Relaxed point defects in La2ZnNiO6 (P21/c)

Each is one defect in a periodic cell, named by the atoms that it adds and removes. Nearby atoms may have rearranged, and its site needn't be the most stable one. Unless it was free, the lattice is the bulk crystal's, which may come from another functional.

O in place of one Zn atom (La16Ni8O49Zn7, charge +1, atomic moments summing to 0.9 μB), loosely relaxed in r2SCAN:
80
Lattice="0 -10.8572 0 5.485 -5.4286 -7.6667 5.5494 -5.4286 7.6981" pbc="T T T"
O 5.769 -16.182 -6.905
La 5.468 -8.258 -5.82
La 5.384 -13.422 -5.681
O 5.12 -10.813 -5.679
O 5.06 -5.109 -5.684
O 6.731 -6.821 -4.267
O 6.758 -12.228 -4.096
O 6.855 -9.583 -4.122
O 7.003 -15.103 -4.04
Ni 5.568 -16.287 -3.819
Ni 5.502 -10.84 -3.825
Zn 2.74 -8.139 -3.812
Zn 2.754 -2.733 -3.818
O 4.123 -6.646 -3.664
O 4.129 -12.109 -3.574
O 4.23 -9.487 -3.553
O 4.355 -14.875 -3.544
O 5.917 -16.453 -2.033
O 5.91 -10.857 -1.997
La 2.755 -5.357 -1.996
La 8.357 -16.188 -1.897
La 5.549 -13.484 -1.9
La 2.684 -10.873 -1.948
La 5.515 -8.163 -1.94
O 7.924 -8.089 -1.852
O 7.99 -13.542 -1.838
La 8.391 -10.8 -1.831
O 2.33 -8.247 -1.798
O 2.405 -2.766 -1.848
O 4.176 -14.897 -0.352
O 4.065 -12.248 -0.26
O 4.014 -9.463 -0.263
O 4.001 -6.803 -0.322
O 9.527 -20.208 -0.218
O 9.517 -17.617 -0.189
O 9.685 -14.806 -0.23
O 9.5 -12.228 -0.108
Ni 8.274 -13.577 0.016
Zn 5.488 -10.843 -0.031
Ni 2.793 -8.103 -0.004
Ni 8.22 -8.107 0.005
Zn 0.026 -5.437 -0.029
Zn 5.518 -5.443 -0.023
Ni 2.815 -2.776 0
O 1.498 -1.557 0.106
O 7.004 -14.965 0.201
O 6.882 -12.328 0.248
O 6.937 -9.461 0.235
O 1.363 -6.948 0.3
O 6.84 -6.852 0.294
O 1.544 -4.13 0.274
O 1.185 -9.665 0.524
O 3.179 -13.605 1.828
La 8.163 -10.936 1.841
O 3.158 -8.151 1.819
O 8.526 -18.951 1.879
La 8.217 -16.314 1.912
La 5.587 -13.675 1.944
O 8.571 -13.631 1.87
La 2.883 -10.966 1.944
O 5.257 -10.811 1.99
La 5.593 -8.177 1.992
La 2.763 -5.469 1.958
O 5.176 -5.417 1.974
O 6.914 -15.048 3.61
O 6.79 -12.254 3.564
O 6.99 -9.662 3.611
O 6.797 -6.787 3.657
Ni 5.524 -16.274 3.849
Zn 2.799 -8.142 3.817
Zn 2.756 -2.709 3.818
Ni 5.565 -10.862 3.854
O 4.26 -14.899 4.088
O 4.123 -12.065 4.052
O 4.356 -9.443 4.113
O 4.142 -6.658 4.091
O 5.8 -16.261 5.667
O 5.886 -10.953 5.695
La 5.45 -13.581 5.808
La 5.497 -7.946 5.84

O in place of one Zn atom (La16Ni8O49Zn7, charge -1, atomic moments summing to 0.9 μB), relaxed in r2SCAN:
80
Lattice="0 -10.8572 0 5.485 -5.4286 -7.6667 5.5494 -5.4286 7.6981" pbc="T T T"
Zn 5.483 -10.893 -7.651
La 5.487 -8.133 -5.833
La 5.449 -13.723 -5.715
O 5.103 -10.841 -5.669
O 5.202 -5.422 -5.604
O 6.947 -15.102 -4.071
O 6.694 -12.304 -4.127
O 6.866 -9.646 -4.122
O 6.708 -6.887 -4.067
Ni 5.488 -10.876 -3.828
Zn 2.727 -8.158 -3.809
Zn 8.231 -8.215 -3.798
Ni 5.507 -5.445 -3.804
O 4.296 -14.879 -3.572
O 4.076 -6.65 -3.563
O 4.085 -12.101 -3.542
O 4.236 -9.498 -3.523
O 5.901 -16.323 -1.959
O 5.909 -10.915 -1.988
La 2.743 -5.323 -1.953
La 8.29 -16.197 -1.866
La 5.51 -13.5 -1.902
La 2.723 -10.857 -1.908
La 5.484 -8.073 -1.941
O 7.943 -13.587 -1.822
La 8.362 -10.831 -1.816
O 2.344 -8.239 -1.823
O 7.89 -8.145 -1.809
O 2.372 -2.705 -1.848
O 4.155 -14.822 -0.332
O 4.019 -12.2 -0.254
O 4.216 -9.32 -0.281
O 3.94 -6.696 -0.345
O 9.499 -17.639 -0.226
O 9.654 -14.836 -0.208
O 9.51 -12.252 -0.151
O 0.625 -9.751 -0.239
O 9.462 -9.419 -0.178
Ni 8.266 -13.587 0.036
Zn 5.506 -10.854 0.009
Ni 2.82 -8.099 -0.013
Ni 8.21 -8.136 0.038
Zn 5.492 -5.433 0.008
Ni 2.769 -2.736 -0.001
O 1.504 -4.115 0.239
O 7.009 -14.962 0.285
O 6.894 -12.326 0.272
O 6.973 -9.512 0.31
O 1.311 -6.997 0.287
O 6.844 -6.88 0.333
O 1.444 -1.499 0.267
O 1.81 -9.586 0.387
O 3.189 -8.046 1.829
O 8.604 -18.987 1.889
La 8.248 -16.35 1.928
La 5.579 -13.662 1.928
O 3.139 -13.621 1.852
O 8.606 -13.575 1.889
La 8.368 -10.939 1.857
La 2.705 -5.512 1.924
La 2.752 -11.115 2.027
O 5.15 -10.871 2.014
La 5.571 -8.249 1.965
O 5.106 -5.38 1.979
O 6.918 -15.08 3.576
O 6.724 -12.302 3.614
O 6.976 -9.7 3.587
O 6.76 -6.821 3.557
Zn 2.784 -8.159 3.82
Ni 5.51 -5.441 3.821
Ni 5.53 -10.875 3.859
Zn 8.268 -8.153 3.868
O 4.282 -14.9 4.136
O 4.065 -12.063 4.097
O 4.339 -9.441 4.136
O 4.102 -6.656 4.108
O 5.842 -16.415 5.605
O 5.874 -10.927 5.71
La 5.44 -13.492 5.757
La 5.485 -7.991 5.866

O in place of one Zn atom (La16Ni8O49Zn7, charge -3, atomic moments summing to 0.9 μB), loosely relaxed in r2SCAN:
80
Lattice="0 -10.8572 0 5.485 -5.4286 -7.6667 5.5494 -5.4286 7.6981" pbc="T T T"
La 5.53 -13.827 -5.818
La 5.531 -8.182 -5.785
O 5.106 -10.762 -5.667
O 5.171 -5.448 -5.561
O 6.657 -12.318 -4.155
O 6.963 -15.101 -4.102
O 6.924 -9.664 -4.103
O 6.726 -6.881 -4.088
Ni 5.494 -10.859 -3.822
Zn 2.743 -8.144 -3.834
Ni 5.522 -5.448 -3.771
Zn 2.743 -2.715 -3.833
O 4.304 -14.875 -3.537
O 4.049 -12.032 -3.521
O 4.293 -9.44 -3.505
O 4.098 -6.654 -3.499
O 5.936 -10.914 -1.987
O 5.974 -16.328 -1.92
La 8.321 -16.182 -1.892
La 5.485 -13.469 -1.926
O 2.362 -8.184 -1.85
La 5.493 -8.031 -1.888
La 2.776 -5.321 -1.913
O 2.374 -2.724 -1.858
O 7.89 -13.618 -1.813
La 2.688 -10.772 -1.848
La 8.365 -10.728 -1.836
O 7.895 -8.127 -1.807
O 4.226 -14.795 -0.348
O 9.726 -14.758 -0.252
O 3.99 -12.163 -0.26
O 4.198 -9.343 -0.277
O 3.97 -6.696 -0.32
O 9.615 -20.154 -0.218
O 9.472 -17.559 -0.216
O 9.4 -12.182 -0.22
Ni 8.249 -18.97 0.041
Ni 8.258 -13.591 0.035
O 0.003 -10.856 0
Zn 5.518 -10.858 0.015
Ni 2.78 -8.125 -0.005
Zn 0.002 -5.431 -0.001
Zn 5.518 -5.43 0.016
Ni 2.787 -2.748 -0.011
O 1.639 -9.537 0.247
O 1.565 -4.159 0.25
O 1.423 -1.562 0.246
O 7.068 -15.022 0.347
O 6.837 -12.377 0.307
O 7.046 -9.554 0.293
O 1.309 -6.962 0.283
O 6.812 -6.921 0.379
O 3.14 -13.591 1.837
O 3.146 -8.103 1.844
O 8.664 -18.994 1.889
La 5.545 -13.688 1.921
O 8.675 -13.535 1.88
La 2.67 -10.991 1.875
La 8.349 -10.95 1.871
La 2.722 -5.541 1.913
La 8.254 -16.396 1.951
O 5.102 -10.804 2.016
La 5.55 -8.245 1.956
O 5.062 -5.389 1.95
O 6.936 -15.062 3.531
O 6.746 -12.276 3.533
O 6.989 -9.686 3.549
O 6.73 -6.844 3.568
Zn 2.776 -8.145 3.849
Ni 5.514 -5.413 3.8
Zn 2.775 -2.714 3.849
Ni 5.543 -10.859 3.852
O 4.306 -14.839 4.119
O 4.115 -12.055 4.13
O 4.072 -6.616 4.134
O 4.381 -9.398 4.183
O 5.863 -16.268 5.59
O 5.931 -10.954 5.696
La 5.504 -13.528 5.811
La 5.51 -7.894 5.85

O in place of one Ni atom (La16Ni7O49Zn8, charge -2), loosely relaxed in r2SCAN:
80
Lattice="0 -10.8572 0 5.485 -5.4286 -7.6667 5.5494 -5.4286 7.6981" pbc="T T T"
O 5.291 -5.438 -5.999
La 5.648 -13.769 -5.75
La 5.607 -8.185 -5.716
O 5.174 -10.806 -5.649
O 6.978 -14.925 -4.055
O 6.707 -12.272 -4.064
O 6.793 -6.988 -4.058
O 6.949 -9.714 -4.015
O 4.547 -5.251 -3.967
Ni 5.501 -10.875 -3.807
O 4.069 -12.113 -3.576
O 4.298 -9.386 -3.543
O 3.931 -6.509 -3.432
O 4.077 -4.1 -3.248
O 5.833 -10.964 -1.965
La 5.532 -7.849 -1.96
La 8.222 -16.2 -1.914
La 5.568 -13.58 -1.878
La 2.882 -10.762 -1.887
La 8.229 -10.762 -1.899
O 2.401 -8.091 -1.889
O 7.945 -13.653 -1.783
O 7.917 -8.108 -1.776
O 2.342 -2.735 -1.848
O 5.966 -16.317 -1.738
La 2.642 -5.343 -1.695
O 9.671 -20.243 -0.353
O 4.033 -12.225 -0.289
O 9.497 -12.181 -0.341
O 4.233 -9.308 -0.32
O 9.516 -17.615 -0.214
O 4.169 -14.814 -0.24
O 9.688 -14.801 -0.214
O 4 -6.718 -0.222
Ni 8.309 -19.03 0.049
Ni 2.772 -13.579 -0.009
Ni 8.305 -13.567 0.048
Zn 5.502 -10.861 0.021
Ni 2.798 -8.127 -0.035
Zn 5.567 -16.291 0.115
Zn 10.99 -16.289 0.065
O 1.599 -9.535 0.19
O 1.362 -6.907 0.24
O 1.401 -1.5 0.243
O 6.889 -12.346 0.262
O 7.079 -9.581 0.275
O 1.516 -4.119 0.265
O 7.084 -14.938 0.42
O 6.935 -6.961 0.444
O 3.11 -13.612 1.828
La 8.392 -10.948 1.826
O 3.112 -8.1 1.803
O 8.78 -19.12 1.904
La 8.312 -16.42 1.948
La 5.508 -13.625 1.906
O 8.743 -13.45 1.893
La 5.516 -8.311 1.9
La 2.717 -5.52 1.944
O 5.074 -10.877 1.99
O 5.101 -5.381 2.019
La 2.545 -10.975 2.059
O 6.966 -15.134 3.533
O 6.968 -9.717 3.498
O 6.698 -6.882 3.517
O 6.664 -12.338 3.577
Zn 8.228 -13.606 3.821
Ni 5.521 -10.869 3.818
Zn 2.816 -8.132 3.843
Zn 8.209 -8.149 3.849
Ni 5.534 -5.443 3.829
Zn 2.801 -2.746 3.861
O 4.335 -14.858 4.14
O 4.086 -12.042 4.112
O 4.384 -9.407 4.073
O 4.08 -6.619 4.134
O 6.003 -16.351 5.64
O 5.836 -10.863 5.695
La 5.504 -13.446 5.761
La 5.49 -8.075 5.78
Zn 5.602 -16.288 7.518

O in place of one Ni atom (La16Ni7O49Zn8, charge -4), loosely relaxed in r2SCAN:
80
Lattice="0 -10.8572 0 5.485 -5.4286 -7.6667 5.5494 -5.4286 7.6981" pbc="T T T"
O 5.25 -5.302 -5.933
O 5.203 -10.695 -5.67
La 5.621 -8.145 -5.681
La 5.573 -13.845 -5.636
O 7.035 -17.755 -4.063
O 6.711 -12.234 -4.086
O 7.057 -14.913 -3.992
O 6.95 -9.654 -4.002
O 4.849 -6.722 -3.914
Ni 5.502 -10.827 -3.813
O 4.145 -14.758 -3.599
O 4.06 -12.01 -3.645
O 3.453 -6.607 -3.584
O 4.27 -9.426 -3.494
La 5.503 -13.626 -2.06
La 8.144 -16.145 -1.965
O 5.826 -10.972 -1.964
La 5.511 -7.834 -1.984
La 2.804 -5.139 -1.898
O 5.852 -16.235 -1.763
O 7.921 -13.578 -1.782
La 2.9 -10.769 -1.839
La 8.224 -10.763 -1.843
O 2.306 -8.296 -1.811
O 7.88 -8.154 -1.793
O 2.376 -2.598 -1.825
O 9.674 -20.197 -0.337
O 9.454 -17.537 -0.271
O 9.685 -14.797 -0.259
O 4.197 -14.733 -0.29
O 9.543 -12.168 -0.295
O 4.261 -9.265 -0.283
O 3.897 -6.657 -0.314
O 4.042 -12.172 -0.213
Ni 8.284 -18.99 0.019
Zn 11.027 -16.277 0.029
Ni 2.789 -13.542 0.012
Ni 8.317 -13.55 0.049
Zn 5.541 -10.851 0.032
Ni 2.769 -8.124 -0.005
Zn 5.509 -5.426 0.109
O 1.562 -4.111 0.206
O 6.96 -12.284 0.339
O 1.641 -9.557 0.317
O 7.104 -9.576 0.318
O 1.282 -6.967 0.292
O 1.406 -1.474 0.314
O 7.083 -14.933 0.375
O 6.874 -6.937 0.366
O 8.702 -18.985 1.837
O 3.163 -13.662 1.83
O 3.191 -8.006 1.822
La 8.349 -16.396 1.889
La 5.548 -13.616 1.856
O 8.736 -13.514 1.878
La 5.563 -8.309 1.911
La 2.662 -5.514 1.897
O 5.104 -10.858 2.017
La 8.472 -10.917 1.972
O 5.055 -5.407 2.021
La 2.636 -10.948 2.076
O 6.95 -15.165 3.445
O 6.987 -9.703 3.547
O 6.702 -6.889 3.525
O 6.566 -12.388 3.611
Zn 8.25 -18.951 3.83
Zn 8.151 -13.724 3.849
Zn 2.849 -8.075 3.846
Ni 5.532 -5.442 3.843
Zn 2.889 -13.623 3.874
Ni 5.534 -10.858 3.854
O 4.417 -9.367 4.097
O 4.367 -14.854 4.189
O 4.1 -11.986 4.172
O 4.094 -6.589 4.213
O 6.026 -16.338 5.667
O 5.944 -10.824 5.701
La 5.507 -13.389 5.801
La 5.511 -8.05 5.807
Zn 5.617 -16.243 7.572

O in place of one Ni atom (La16Ni7O49Zn8, charge -1, atomic moments summing to 0.9 μB), loosely relaxed in r2SCAN:
80
Lattice="0 -10.8572 0 5.485 -5.4286 -7.6667 5.5494 -5.4286 7.6981" pbc="T T T"
O 5.156 -5.397 -5.903
La 5.61 -13.736 -5.73
La 5.587 -8.163 -5.708
O 5.166 -10.806 -5.649
O 6.99 -14.928 -4.054
O 6.717 -12.246 -4.058
O 6.835 -6.964 -4.067
O 6.899 -9.67 -4.016
Ni 5.494 -10.87 -3.805
O 4.966 -5.381 -3.73
O 4.088 -12.151 -3.562
O 4.054 -6.511 -3.561
O 4.263 -9.412 -3.524
O 4.193 -4.193 -3.508
O 5.838 -10.946 -1.963
La 8.239 -16.215 -1.935
La 5.542 -13.572 -1.903
La 2.851 -10.788 -1.87
La 8.241 -10.78 -1.888
O 2.394 -8.084 -1.889
La 5.542 -7.953 -1.933
O 2.376 -2.777 -1.887
O 7.927 -13.638 -1.78
O 7.915 -8.106 -1.78
La 2.663 -5.37 -1.77
O 5.949 -16.322 -1.724
O 9.659 -20.242 -0.338
O 4.141 -14.822 -0.289
O 4.033 -12.233 -0.289
O 9.51 -12.188 -0.31
O 4.204 -9.324 -0.316
O 3.997 -6.74 -0.26
O 9.514 -17.611 -0.228
O 9.665 -14.816 -0.22
Ni 8.296 -19.013 0.045
Zn 5.498 -10.858 0.019
Ni 2.78 -8.13 -0.028
Ni 2.771 -2.733 -0.024
Zn 5.531 -16.287 0.125
Zn 10.995 -16.289 0.058
Ni 8.293 -13.568 0.051
O 1.561 -9.54 0.213
O 1.361 -6.9 0.243
O 1.51 -4.117 0.239
O 1.391 -1.488 0.25
O 6.897 -12.328 0.281
O 7.05 -9.55 0.276
O 7.052 -14.927 0.402
O 6.912 -6.943 0.413
O 3.115 -13.618 1.81
O 3.106 -8.088 1.803
O 8.743 -19.071 1.894
La 8.302 -16.382 1.922
La 5.516 -13.611 1.92
O 8.72 -13.478 1.905
La 8.306 -10.929 1.866
La 5.506 -8.276 1.909
La 2.694 -5.5 1.935
O 5.107 -10.861 1.995
O 5.073 -5.389 2.02
La 2.594 -10.948 2.05
O 6.913 -15.101 3.53
O 6.953 -9.655 3.524
O 6.701 -6.838 3.507
O 6.758 -12.277 3.562
Zn 8.215 -13.642 3.833
Ni 5.54 -10.862 3.832
Zn 2.81 -8.123 3.846
Zn 8.199 -8.104 3.826
Ni 5.514 -5.438 3.838
Zn 2.809 -2.753 3.855
O 4.15 -12.08 4.109
O 4.349 -9.444 4.085
O 4.092 -6.644 4.147
O 4.298 -14.878 4.161
O 5.969 -16.341 5.663
O 5.865 -10.867 5.696
La 5.501 -13.475 5.783
La 5.493 -8.088 5.781
Zn 5.568 -16.288 7.583

O in place of one Ni atom (La16Ni7O49Zn8, charge -3, atomic moments summing to 0.9 μB), loosely relaxed in r2SCAN:
80
Lattice="0 -10.8572 0 5.485 -5.4286 -7.6667 5.5494 -5.4286 7.6981" pbc="T T T"
O 5.171 -5.358 -5.885
O 5.199 -10.702 -5.67
La 5.624 -8.191 -5.678
La 5.548 -13.837 -5.61
O 6.689 -12.249 -4.075
O 7.048 -17.759 -4.043
O 7.044 -14.929 -4.007
O 6.982 -9.679 -4.016
O 4.876 -6.52 -4.032
Ni 5.511 -10.814 -3.815
O 4.147 -14.726 -3.558
O 4.036 -11.957 -3.642
O 3.574 -6.598 -3.555
O 4.338 -9.345 -3.511
La 8.14 -16.174 -1.975
La 5.5 -13.596 -2.043
O 5.831 -10.947 -1.967
La 5.541 -7.845 -1.955
La 2.883 -10.762 -1.857
La 8.234 -10.758 -1.862
La 2.792 -5.116 -1.879
O 5.832 -16.278 -1.768
O 7.926 -13.599 -1.791
O 2.312 -8.267 -1.826
O 7.909 -8.166 -1.79
O 2.354 -2.589 -1.81
O 9.692 -20.216 -0.308
O 9.46 -17.554 -0.265
O 4.19 -14.724 -0.283
O 9.535 -12.175 -0.321
O 4.25 -9.264 -0.294
O 3.894 -6.676 -0.313
O 9.687 -14.801 -0.244
O 4.022 -12.156 -0.211
Ni 8.29 -19.004 0.029
Zn 11.025 -16.287 0.031
Ni 8.313 -13.557 0.04
Ni 2.781 -13.533 0.02
Zn 5.525 -10.848 0.02
Ni 2.755 -8.126 -0.006
Zn 5.509 -5.423 0.104
O 1.558 -4.109 0.221
O 6.942 -12.298 0.319
O 1.611 -9.581 0.329
O 7.088 -9.572 0.305
O 1.278 -6.974 0.307
O 6.877 -6.951 0.34
O 1.39 -1.477 0.341
O 7.072 -14.929 0.364
O 3.166 -13.652 1.835
O 3.176 -8.022 1.818
O 8.687 -19 1.85
La 8.34 -16.405 1.877
La 5.546 -13.625 1.88
O 8.734 -13.503 1.875
La 8.348 -10.922 1.948
La 5.556 -8.292 1.91
La 2.673 -5.528 1.908
O 5.135 -10.851 2.015
O 5.071 -5.412 2.011
La 2.668 -10.956 2.078
O 6.967 -15.163 3.461
O 6.709 -6.886 3.517
O 6.641 -12.348 3.581
O 6.977 -9.678 3.569
Zn 8.254 -18.93 3.849
Zn 8.179 -13.711 3.838
Zn 2.836 -8.088 3.843
Ni 5.543 -5.446 3.838
Zn 2.898 -13.637 3.867
Ni 5.547 -10.862 3.857
O 4.391 -9.4 4.094
O 4.381 -14.862 4.186
O 4.133 -12.02 4.163
O 4.097 -6.604 4.185
O 6.016 -16.342 5.666
O 5.939 -10.835 5.707
La 5.505 -13.409 5.803
La 5.497 -8.067 5.791
Zn 5.602 -16.273 7.592

O in place of one Ni atom (La16Ni7O49Zn8, charge +1, atomic moments summing to 0.9 μB), loosely relaxed in r2SCAN:
80
Lattice="0 -10.8572 0 5.485 -5.4286 -7.6667 5.5494 -5.4286 7.6981" pbc="T T T"
O 5.14 -5.415 -5.845
La 5.575 -13.676 -5.744
O 5.148 -10.836 -5.652
La 5.557 -8.167 -5.733
O 7.002 -14.957 -4.057
O 6.76 -12.223 -4.071
O 6.895 -6.888 -4.067
O 6.862 -9.615 -4.049
Ni 5.486 -10.868 -3.808
O 4.991 -5.397 -3.714
O 4.105 -6.545 -3.558
O 4.133 -12.179 -3.544
O 4.238 -9.452 -3.529
O 4.203 -4.225 -3.536
La 8.301 -16.228 -1.956
O 5.846 -10.902 -1.967
La 5.537 -13.542 -1.881
La 2.81 -10.81 -1.883
La 8.265 -10.801 -1.893
O 2.411 -8.084 -1.88
La 5.537 -8.051 -1.905
O 2.395 -2.763 -1.88
O 5.924 -16.313 -1.781
O 7.942 -13.605 -1.799
O 7.93 -8.135 -1.795
La 2.663 -5.388 -1.78
O 9.661 -20.248 -0.284
O 4.139 -14.824 -0.281
O 4.023 -12.223 -0.265
O 9.519 -12.186 -0.258
O 4.163 -9.363 -0.289
O 9.521 -17.619 -0.233
O 9.665 -14.814 -0.224
O 4.015 -6.765 -0.241
Ni 8.288 -19.006 0.038
Ni 8.286 -13.574 0.04
Zn 5.503 -10.858 0.015
Ni 2.768 -8.137 -0.017
Ni 2.765 -2.732 -0.018
Zn 10.998 -16.288 0.054
Zn 5.519 -5.431 0.109
O 1.522 -9.53 0.216
O 1.369 -6.891 0.245
O 1.501 -4.108 0.236
O 1.381 -1.478 0.249
O 7.034 -14.945 0.33
O 6.884 -12.339 0.273
O 7.027 -9.526 0.276
O 6.899 -6.917 0.349
O 3.11 -13.614 1.822
O 3.093 -8.116 1.823
O 8.703 -19.024 1.895
La 8.277 -16.357 1.922
La 5.528 -13.619 1.936
O 8.678 -13.53 1.902
La 8.234 -10.924 1.886
La 5.514 -8.236 1.926
La 2.715 -5.483 1.935
La 2.67 -10.934 1.98
O 5.153 -10.851 1.996
O 5.098 -5.389 2.018
O 6.73 -6.803 3.525
O 6.882 -15.07 3.553
O 6.8 -12.244 3.566
O 6.936 -9.619 3.551
Zn 2.817 -13.602 3.848
Zn 8.217 -13.643 3.845
Ni 5.552 -10.859 3.838
Zn 2.814 -8.127 3.844
Zn 8.205 -8.091 3.838
Ni 5.513 -5.435 3.84
O 4.19 -12.109 4.097
O 4.328 -9.467 4.091
O 4.115 -6.671 4.129
O 4.262 -14.906 4.155
O 5.932 -16.335 5.672
O 5.854 -10.873 5.7
La 5.512 -13.506 5.778
La 5.504 -8.086 5.777
Zn 5.557 -16.287 7.606

La in place of one O atom (La17Ni8O47Zn8, charge +3), loosely relaxed in r2SCAN:
80
Lattice="0 -10.8572 0 5.485 -5.4286 -7.6667 5.5494 -5.4286 7.6981" pbc="T T T"
O 5.31 -10.923 -5.686
O 5.033 -5.19 -5.656
La 5.89 -8.606 -5.554
La 5.344 -13.463 -5.535
O 6.834 -15.011 -4.166
O 6.758 -6.782 -4.062
O 6.843 -12.264 -4.028
O 7.088 -9.76 -3.964
Zn 2.821 -8.071 -3.882
Ni 5.476 -16.244 -3.82
Ni 5.609 -10.907 -3.815
O 4.217 -12.145 -3.721
O 4.407 -9.444 -3.661
O 4.195 -14.864 -3.527
O 4.11 -6.642 -3.445
La 3.052 -10.787 -2.161
O 5.868 -16.193 -2.008
O 5.803 -10.975 -1.989
La 8.283 -10.683 -1.978
La 8.28 -16.208 -1.859
O 7.859 -13.746 -1.866
La 5.534 -13.51 -1.897
O 7.991 -8.041 -1.863
La 2.841 -5.259 -1.866
O 2.301 -8.453 -1.83
La 5.512 -7.941 -1.842
O 2.436 -2.609 -1.803
O 9.39 -12.2 -0.639
O 9.691 -20.161 -0.281
O 4.229 -9.34 -0.324
O 9.493 -17.536 -0.184
O 9.689 -14.78 -0.239
O 4.22 -14.583 -0.191
O 4.05 -6.55 -0.218
Ni 8.25 -13.563 -0.072
O 3.725 -11.939 -0.07
La 0.697 -10.163 -0.113
Ni 8.282 -18.945 -0.021
Zn 5.541 -16.174 -0.015
Zn 5.483 -10.836 -0.016
Ni 2.756 -8.275 -0.021
Zn 0.064 -5.492 -0.016
Ni 2.715 -13.506 0.052
O 7.025 -9.472 0.13
O 6.812 -12.333 0.24
O 1.161 -7.322 0.211
O 6.904 -6.855 0.197
O 1.661 -4.275 0.246
O 7.057 -14.926 0.327
O 1.074 -1.566 0.362
Zn 10.148 -12.104 1.019
La 8.304 -16.3 1.843
O 8.823 -13.312 1.767
O 3.117 -8.269 1.827
O 8.492 -19.003 1.858
O 3.029 -13.568 1.898
La 5.531 -13.641 1.914
La 5.549 -8.08 1.884
La 2.88 -5.694 1.868
O 5.351 -10.708 2.01
La 7.965 -10.677 2.013
O 5.235 -5.38 1.973
La 2.968 -10.931 2.177
O 7.008 -14.949 3.44
O 6.905 -17.555 3.489
O 6.817 -12.152 3.646
O 6.826 -9.447 3.717
Ni 5.629 -16.233 3.783
Zn 2.796 -8.158 3.839
Zn 8.26 -18.941 3.907
Zn 2.842 -13.569 3.87
Ni 5.553 -10.773 3.87
O 4.176 -12.046 3.974
O 4.247 -6.67 3.998
O 4.378 -14.854 4.084
O 4.21 -9.517 4.106
O 6.025 -16.306 5.585
La 5.517 -13.287 5.603
O 5.878 -10.829 5.716
La 5.541 -8.078 5.708

La in place of one O atom (La17Ni8O47Zn8, charge +5), loosely relaxed in r2SCAN:
80
Lattice="0 -10.8572 0 5.485 -5.4286 -7.6667 5.5494 -5.4286 7.6981" pbc="T T T"
O 5.348 -10.951 -5.678
La 5.865 -8.636 -5.587
O 5.101 -5.169 -5.627
La 5.38 -13.455 -5.481
O 6.876 -15.033 -4.087
O 6.734 -6.813 -4.07
O 6.871 -12.23 -3.964
O 7.031 -9.715 -3.913
Zn 2.816 -8.072 -3.901
Ni 5.481 -16.255 -3.792
Zn 2.722 -13.516 -3.802
Ni 5.592 -10.902 -3.796
O 4.235 -12.167 -3.696
O 4.355 -9.478 -3.685
O 4.225 -14.864 -3.505
O 4.106 -6.642 -3.453
La 3.041 -10.847 -2.151
O 5.856 -16.263 -1.969
O 5.756 -10.92 -1.966
La 8.256 -10.732 -1.963
La 8.288 -16.185 -1.855
La 5.55 -13.506 -1.851
La 5.558 -8.023 -1.903
O 8.002 -8.035 -1.857
La 2.786 -5.247 -1.934
O 7.908 -13.702 -1.849
O 2.333 -8.403 -1.816
O 2.423 -2.611 -1.81
O 9.477 -12.181 -0.596
O 9.646 -20.174 -0.261
O 4.107 -9.38 -0.282
O 9.5 -17.55 -0.198
O 9.704 -14.783 -0.203
O 4.176 -14.716 -0.24
O 3.977 -6.698 -0.231
Ni 8.291 -13.54 -0.056
O 3.889 -12.089 -0.092
La 0.623 -10.141 -0.149
Ni 2.831 -8.091 -0.066
Ni 8.266 -18.932 -0.015
Zn 5.546 -16.212 -0.016
Zn 5.491 -10.823 -0.005
Zn 0.05 -5.508 -0.027
Ni 2.731 -2.702 0.042
O 6.969 -9.426 0.136
O 6.886 -12.28 0.223
O 1.178 -7.305 0.161
O 6.897 -6.832 0.222
O 1.624 -4.258 0.216
O 7.056 -14.881 0.308
O 1.214 -1.497 0.394
Zn 10.168 -12.079 1.09
La 8.311 -16.291 1.838
O 8.836 -13.302 1.782
O 3.041 -8.21 1.779
O 8.51 -18.999 1.865
O 3.034 -13.668 1.887
La 5.554 -13.615 1.883
La 5.55 -8.072 1.926
O 5.232 -5.384 1.942
O 5.34 -10.712 1.991
La 7.955 -10.662 1.987
La 2.888 -5.573 1.956
La 2.936 -10.974 2.152
O 6.984 -14.929 3.443
O 6.917 -17.541 3.503
O 6.809 -12.146 3.646
O 6.836 -9.459 3.721
Ni 5.626 -16.228 3.766
Ni 5.54 -10.77 3.844
Zn 2.797 -8.15 3.84
Zn 2.822 -13.565 3.871
O 4.154 -12.041 3.941
O 4.331 -14.882 4.045
O 4.258 -6.676 3.984
O 4.213 -9.492 4.051
O 6.015 -16.259 5.554
La 5.479 -13.29 5.55
O 5.83 -10.824 5.693
La 5.527 -8.099 5.712
